Relaxed structures from a DFT study of these cases:
- the reaction Sc* + F* + HCl(g) → ScCl* + HF(g) at a top Sc atom (originally bonded to 5 F) on ScF3(100) at its fivefold site
- the reaction ScCl* + 2 F* → Sc vacancy + ScF2Cl(g) at a top Sc atom (originally bonded to 5 F) on ScF3(100) at its fivefold site
- the reaction Sc* + 3 F* → Sc vacancy + ScF3(g) at a top Sc atom (originally bonded to 5 F) on ScF3(100) at its fivefold site
- the reaction Sc* + 3 F* + HCl(g) → Sc vacancy + ScF2Cl(g) + HF(g) at a top Sc atom (originally bonded to 5 F) on ScF3(100) at its fivefold site
- the etch reaction ScF3(s) + HCl(g) → ScF2Cl(g) + HF(g) of bulk ScF3 (Pm-3m)
- the reaction Sc* + F* + SiCl4(g) → ScCl* + SiFCl3(g) at a top Sc atom (originally bonded to 5 F) on ScF3(100) at its fivefold site
- the reaction Sc* + 3 F* + SiCl4(g) → Sc vacancy + ScF2Cl(g) + SiFCl3(g) at a top Sc atom (originally bonded to 5 F) on ScF3(100) at its fivefold site
- a top Sc atom (originally bonded to 5 F) carrying 1 Cl (the surface has 1 F fewer) on ScF3(100) at its fivefold site

They can include metastable forms and reference structures, such as a clean host or a free molecule. Learned potentials proposed many of the starting structures, and made any amorphous part.

A slab (1 Cl, 89 F and 30 Sc atoms), relaxed in r2SCAN+rVV10 with the first 35 atoms held:
120
Lattice="12.7155 0 0 0 12.7155 0 0 0 32.5" pbc="T T F"
F 8.837 1.39 6.002
F 1.21 3.934 6.002
F 6.298 6.477 6
F 11.379 9.02 6.001
F 3.749 11.561 6.002
Sc 8.912 1.263 7.825
Sc 1.282 3.806 7.824
Sc 6.368 6.349 7.822
Sc 11.455 8.892 7.823
Sc 3.825 11.435 7.824
F 10.866 0.598 7.906
F 0.639 1.844 7.917
F 3.237 3.141 7.907
F 5.725 4.387 7.915
F 8.323 5.684 7.906
F 10.812 6.931 7.918
F 0.694 8.227 7.903
F 3.183 9.474 7.919
F 5.78 10.771 7.904
F 8.268 12.017 7.918
F 4.487 0.663 8.087
F 6.963 1.904 8.101
F 9.573 3.205 8.089
F 12.049 4.447 8.099
F 1.943 5.748 8.091
F 4.419 6.989 8.096
F 7.029 8.292 8.088
F 9.506 9.533 8.1
F 12.117 10.835 8.087
F 1.877 12.076 8.102
Sc 0.005 0.001 8.293
Sc 5.091 2.544 8.293
Sc 10.177 5.087 8.293
Sc 2.548 7.63 8.292
Sc 7.634 10.173 8.293
F 8.956 1.143 9.993
F 1.327 3.699 9.975
F 6.414 6.201 9.975
F 11.519 8.771 9.977
F 3.902 11.322 9.979
F 12.654 0.125 10.207
F 5.039 2.699 10.207
F 10.112 5.255 10.206
F 2.47 7.768 10.209
F 7.546 10.365 10.196
F 6.958 8.288 11.836
F 9.506 3.201 11.915
Sc 1.272 3.804 11.93
Sc 6.367 6.362 11.926
Sc 11.45 8.88 11.93
Sc 3.824 11.443 11.932
F 4.42 0.655 11.997
Sc 8.907 1.266 11.969
F 6.97 1.86 12.031
F 12.063 4.408 12.015
F 1.871 5.737 12.012
F 4.436 6.951 12.003
F 9.52 9.495 11.979
F 12.055 10.803 12.005
F 1.9 12.033 11.99
F 10.824 0.65 12.202
F 0.68 1.888 12.203
F 3.187 3.22 12.162
F 5.77 4.457 12.249
F 8.273 5.767 12.215
F 10.852 6.971 12.213
F 0.645 8.295 12.228
F 3.228 9.528 12.202
Sc 7.631 10.158 12.218
F 5.738 10.844 12.234
F 8.309 12.05 12.209
Sc 5.091 2.549 12.266
Sc 10.169 5.065 12.268
Sc 2.55 7.623 12.271
Sc 0.005 12.698 12.269
F 8.909 1.544 13.99
F 1.223 3.924 13.998
F 6.339 6.651 14
F 11.326 9.001 14
F 3.763 11.586 14.007
F 5.051 2.465 14.217
F 10.197 4.914 14.224
F 2.636 7.52 14.226
F 7.579 9.684 14.153
F 0.1 12.54 14.216
F 8.209 11.985 15.037
Sc 8.821 1.06 15.909
Sc 1.255 3.79 15.915
Sc 6.392 6.477 15.917
Sc 11.419 8.822 15.908
Sc 3.806 11.48 15.923
F 10.732 0.48 16.001
F 6.983 1.808 16.124
F 0.638 1.901 16.089
F 5.757 4.579 16.059
F 8.225 5.76 16.118
F 10.795 6.956 16.141
F 0.585 8.216 16.061
F 3.228 9.583 16.129
Sc 7.691 10.328 16.07
F 5.722 10.833 16.148
F 3.125 3.177 16.173
F 9.541 9.512 16.247
F 4.428 0.607 16.304
Sc 5.108 2.596 16.347
F 9.481 2.963 16.299
F 12.108 4.373 16.283
F 1.902 5.652 16.261
F 4.53 7.032 16.311
F 12.068 10.665 16.297
F 1.948 12.025 16.294
Sc 10.12 4.934 16.366
Sc 2.547 7.621 16.361
F 7.02 8.356 16.434
Sc 12.679 12.658 16.352
Cl 8.259 12.03 17.831
F 12.61 0.093 18.172
F 5.132 2.737 18.169
F 10.061 5.109 18.184
F 2.45 7.753 18.183

A slab (1 Cl, 89 F and 30 Sc atoms), relaxed in r2SCAN+rVV10 with the first 35 atoms held:
120
Lattice="12.7155 0 0 0 12.7155 0 0 0 32.5" pbc="T T F"
F 8.837 1.39 6.002
F 1.21 3.934 6.002
F 6.298 6.477 6
F 11.379 9.02 6.001
F 3.749 11.561 6.002
Sc 8.912 1.263 7.825
Sc 1.282 3.806 7.824
Sc 6.368 6.349 7.822
Sc 11.455 8.892 7.823
Sc 3.825 11.435 7.824
F 10.866 0.598 7.906
F 0.639 1.844 7.917
F 3.237 3.141 7.907
F 5.725 4.387 7.915
F 8.323 5.684 7.906
F 10.812 6.931 7.918
F 0.694 8.227 7.903
F 3.183 9.474 7.919
F 5.78 10.771 7.904
F 8.268 12.017 7.918
F 4.487 0.663 8.087
F 6.963 1.904 8.101
F 9.573 3.205 8.089
F 12.049 4.447 8.099
F 1.943 5.748 8.091
F 4.419 6.989 8.096
F 7.029 8.292 8.088
F 9.506 9.533 8.1
F 12.117 10.835 8.087
F 1.877 12.076 8.102
Sc 0.005 0.001 8.293
Sc 5.091 2.544 8.293
Sc 10.177 5.087 8.293
Sc 2.548 7.63 8.292
Sc 7.634 10.173 8.293
F 8.999 1.227 9.994
F 1.341 3.719 9.977
F 6.442 6.27 9.982
F 11.549 8.872 9.975
F 3.905 11.329 9.976
F 12.619 0.081 10.211
F 5.004 2.68 10.204
F 10.046 5.113 10.203
F 2.47 7.746 10.212
F 7.522 10.224 10.206
Sc 1.285 3.804 11.932
Sc 6.37 6.361 11.938
F 10.884 6.961 11.924
Sc 11.45 8.887 11.931
Sc 3.826 11.442 11.931
F 4.413 0.659 12.019
Sc 8.914 1.262 11.972
F 6.983 1.88 11.992
F 12.059 4.381 12.015
F 1.858 5.74 12.044
F 4.438 6.945 12.016
F 9.523 9.474 12.016
F 1.891 12.013 11.956
F 8.337 12.044 12.007
F 0.714 1.883 12.149
F 6.959 8.287 12.082
F 12.027 10.812 12.145
F 10.846 0.699 12.229
F 3.198 3.238 12.202
F 9.507 3.203 12.153
F 5.782 4.448 12.175
Sc 10.187 5.094 12.233
F 8.288 5.769 12.222
F 0.656 8.321 12.226
F 3.244 9.52 12.191
F 5.739 10.86 12.231
Sc 5.102 2.546 12.264
Sc 2.551 7.627 12.278
Sc 7.644 10.184 12.272
Sc 0.015 12.706 12.274
F 8.724 1.087 13.995
F 1.175 3.878 14.007
F 6.313 6.46 14.012
F 11.287 8.729 14.013
F 3.706 11.574 13.997
F 5.133 2.489 14.215
F 10.409 5.501 14.172
F 2.61 7.521 14.237
F 7.757 10.217 14.23
F 0.175 12.644 14.222
F 9.558 3.286 15.049
Sc 8.985 1.481 15.915
Sc 1.28 3.788 15.922
Sc 6.382 6.441 15.928
Sc 11.398 8.784 15.933
Sc 3.818 11.476 15.914
F 10.846 0.752 15.972
F 3.158 3.208 16.084
Sc 10.133 4.92 16.089
F 0.566 8.186 16.127
F 3.204 9.583 16.133
F 12.061 10.664 16.118
F 5.703 10.869 16.104
F 4.458 0.616 16.24
F 0.688 1.924 16.249
F 7.081 2.017 16.179
F 12.092 4.415 16.237
F 5.764 4.56 16.154
F 8.27 5.735 16.188
F 7.034 8.292 16.196
F 1.892 5.647 16.286
F 4.524 7.015 16.299
F 9.588 9.494 16.297
F 1.964 12.052 16.336
F 8.369 12.273 16.276
Sc 12.697 12.658 16.349
Sc 5.127 2.585 16.353
F 10.78 6.9 16.447
Sc 2.547 7.627 16.376
Sc 7.683 10.319 16.372
Cl 9.595 3.206 17.844
F 5.033 2.661 18.179
F 2.468 7.723 18.201
F 7.558 10.256 18.195
F 12.504 12.62 18.166

A slab (1 Cl, 89 F and 30 Sc atoms), relaxed in r2SCAN+rVV10 with the first 35 atoms held:
120
Lattice="12.7155 0 0 0 12.7155 0 0 0 32.5" pbc="T T F"
F 8.837 1.39 6.002
F 1.21 3.934 6.002
F 6.298 6.477 6
F 11.379 9.02 6.001
F 3.749 11.561 6.002
Sc 8.912 1.263 7.825
Sc 1.282 3.806 7.824
Sc 6.368 6.349 7.822
Sc 11.455 8.892 7.823
Sc 3.825 11.435 7.824
F 10.866 0.598 7.906
F 0.639 1.844 7.917
F 3.237 3.141 7.907
F 5.725 4.387 7.915
F 8.323 5.684 7.906
F 10.812 6.931 7.918
F 0.694 8.227 7.903
F 3.183 9.474 7.919
F 5.78 10.771 7.904
F 8.268 12.017 7.918
F 4.487 0.663 8.087
F 6.963 1.904 8.101
F 9.573 3.205 8.089
F 12.049 4.447 8.099
F 1.943 5.748 8.091
F 4.419 6.989 8.096
F 7.029 8.292 8.088
F 9.506 9.533 8.1
F 12.117 10.835 8.087
F 1.877 12.076 8.102
Sc 0.005 0.001 8.293
Sc 5.091 2.544 8.293
Sc 10.177 5.087 8.293
Sc 2.548 7.63 8.292
Sc 7.634 10.173 8.293
F 8.965 1.186 9.986
F 1.308 3.697 9.975
F 6.409 6.177 9.969
F 11.502 8.744 9.971
F 3.915 11.315 9.982
F 12.665 0.175 10.2
F 5.052 2.696 10.206
F 10.131 5.248 10.216
F 2.472 7.774 10.209
F 7.525 10.323 10.201
F 6.942 8.289 11.777
Sc 1.272 3.804 11.929
Sc 6.369 6.366 11.917
Sc 11.452 8.892 11.92
F 12.063 10.816 11.897
Sc 3.827 11.443 11.933
F 4.427 0.652 11.991
Sc 8.909 1.263 11.963
F 9.504 3.202 11.966
F 1.869 5.739 11.997
F 4.435 6.946 12.003
F 9.519 9.493 12.011
F 1.904 12.038 11.972
F 6.972 1.862 12.052
F 3.189 3.22 12.124
F 12.066 4.418 12.051
F 8.317 12.04 12.067
F 10.828 0.652 12.196
F 0.679 1.891 12.23
F 8.279 5.781 12.211
F 0.645 8.296 12.219
F 3.232 9.527 12.208
Sc 7.627 10.152 12.234
Sc 5.09 2.551 12.259
F 5.775 4.455 12.251
Sc 10.169 5.073 12.289
F 10.853 6.99 12.278
Sc 2.55 7.621 12.268
F 5.741 10.853 12.286
Sc 0.006 12.698 12.251
F 8.884 1.413 14.001
F 1.288 3.934 13.998
F 6.332 6.616 13.997
F 11.409 9.196 13.971
F 3.718 11.596 14.009
F 7.504 9.409 14.105
F 4.983 2.453 14.21
F 10.169 4.88 14.248
F 2.629 7.51 14.224
F 0.079 12.48 14.194
F 8.072 11.732 14.692
Sc 8.667 0.65 15.822
F 10.793 7.04 15.845
F 10.608 0.14 15.887
Sc 1.265 3.771 15.91
Sc 6.373 6.401 15.907
Sc 11.443 8.898 15.862
Sc 3.744 11.452 15.921
F 6.843 1.458 15.982
F 0.56 1.905 15.982
F 5.782 4.494 16.017
Sc 7.621 10.196 15.956
F 8.238 5.789 16.147
F 0.574 8.193 16.054
F 3.196 9.553 16.131
F 5.676 10.796 16.11
F 3.115 3.119 16.25
F 9.532 9.524 16.192
Sc 5.109 2.51 16.328
F 12.148 4.457 16.259
F 1.936 5.62 16.264
F 4.516 6.973 16.304
F 1.882 12.005 16.29
Sc 12.616 12.67 16.317
F 4.323 0.567 16.368
Sc 10.196 5.128 16.375
Sc 2.535 7.59 16.36
F 12.128 10.655 16.424
F 6.976 8.289 16.465
Cl 9.428 2.78 16.939
F 8.153 11.795 17.098
F 12.507 0.259 18.116
F 5.304 2.687 18.137
F 10.3 5.659 18.124
F 2.444 7.733 18.182

A slab (1 Cl, 89 F and 30 Sc atoms), relaxed in r2SCAN+rVV10 with the first 35 atoms held:
120
Lattice="12.7155 0 0 0 12.7155 0 0 0 32.5" pbc="T T F"
F 8.837 1.39 6.002
F 1.21 3.934 6.002
F 6.298 6.477 6
F 11.379 9.02 6.001
F 3.749 11.561 6.002
Sc 8.912 1.263 7.825
Sc 1.282 3.806 7.824
Sc 6.368 6.349 7.822
Sc 11.455 8.892 7.823
Sc 3.825 11.435 7.824
F 10.866 0.598 7.906
F 0.639 1.844 7.917
F 3.237 3.141 7.907
F 5.725 4.387 7.915
F 8.323 5.684 7.906
F 10.812 6.931 7.918
F 0.694 8.227 7.903
F 3.183 9.474 7.919
F 5.78 10.771 7.904
F 8.268 12.017 7.918
F 4.487 0.663 8.087
F 6.963 1.904 8.101
F 9.573 3.205 8.089
F 12.049 4.447 8.099
F 1.943 5.748 8.091
F 4.419 6.989 8.096
F 7.029 8.292 8.088
F 9.506 9.533 8.1
F 12.117 10.835 8.087
F 1.877 12.076 8.102
Sc 0.005 0.001 8.293
Sc 5.091 2.544 8.293
Sc 10.177 5.087 8.293
Sc 2.548 7.63 8.292
Sc 7.634 10.173 8.293
F 8.954 1.124 9.988
F 1.318 3.688 9.977
F 6.44 6.227 9.973
F 11.507 8.789 9.981
F 3.881 11.323 9.972
F 12.655 0.204 10.201
F 5.033 2.674 10.208
F 10.095 5.213 10.205
F 2.479 7.758 10.206
F 7.582 10.33 10.21
F 12.115 10.824 11.846
Sc 8.917 1.272 11.942
F 9.558 3.184 11.895
Sc 1.278 3.793 11.93
Sc 6.368 6.353 11.924
Sc 3.821 11.429 11.926
F 4.474 0.628 12.009
F 7 1.908 12.036
F 12.084 4.464 12.047
F 1.931 5.701 11.994
F 4.46 6.992 11.987
F 7.011 8.263 11.982
Sc 11.459 8.908 11.955
F 9.534 9.539 12.039
F 1.918 12.092 11.99
F 10.801 6.989 12.112
F 10.804 0.619 12.227
F 0.629 1.905 12.226
F 3.175 3.157 12.177
F 5.729 4.453 12.2
Sc 10.177 5.08 12.244
F 8.268 5.716 12.232
F 0.634 8.224 12.209
F 3.175 9.531 12.204
F 5.718 10.795 12.169
Sc 5.093 2.533 12.266
Sc 2.548 7.609 12.266
Sc 7.636 10.17 12.271
F 8.267 12.096 12.276
Sc 0.006 12.693 12.256
F 8.897 1.541 14.02
F 1.232 3.911 14.004
F 6.311 6.487 14
F 11.506 9.302 13.963
F 3.767 11.551 13.997
F 5.1 2.454 14.223
F 10.104 4.646 14.206
F 2.645 7.444 14.212
F 7.577 10.025 14.222
F 0.083 12.514 14.208
F 10.834 7.002 14.771
Sc 8.891 1.213 15.916
Sc 1.254 3.747 15.912
Sc 6.363 6.339 15.91
Sc 11.39 8.705 15.853
Sc 3.796 11.397 15.912
F 10.748 0.528 15.998
Sc 10.346 5.529 16.024
F 0.573 8.082 16.009
F 0.561 1.901 16.118
F 3.118 3.106 16.13
F 5.869 4.431 16.126
F 8.353 5.937 16.102
F 9.513 9.346 16.111
F 3.196 9.506 16.07
F 8.29 12.065 16.059
F 7.003 1.766 16.177
F 12.162 4.637 16.185
F 5.665 10.787 16.195
F 4.411 0.544 16.276
F 1.962 5.563 16.316
F 4.497 6.864 16.271
Sc 2.53 7.553 16.347
F 12.034 10.583 16.321
F 1.935 11.981 16.295
Sc 12.667 12.56 16.344
Sc 5.087 2.495 16.358
F 6.886 8.195 16.352
Sc 7.626 10.118 16.361
Cl 9.582 3.283 17.124
F 10.87 7.101 17.162
F 12.575 0.058 18.156
F 5.074 2.637 18.181
F 2.474 7.729 18.167
F 7.707 10.28 18.181

A molecule (1 Cl, 2 F and 1 Sc atoms), relaxed in r2SCAN+rVV10:
4
pbc="F F F"
Sc -0.06 -0.078 -0.023
F 0.034 -0.907 -1.65
F -1.298 -0.702 1.171
Cl 1.324 1.687 0.502
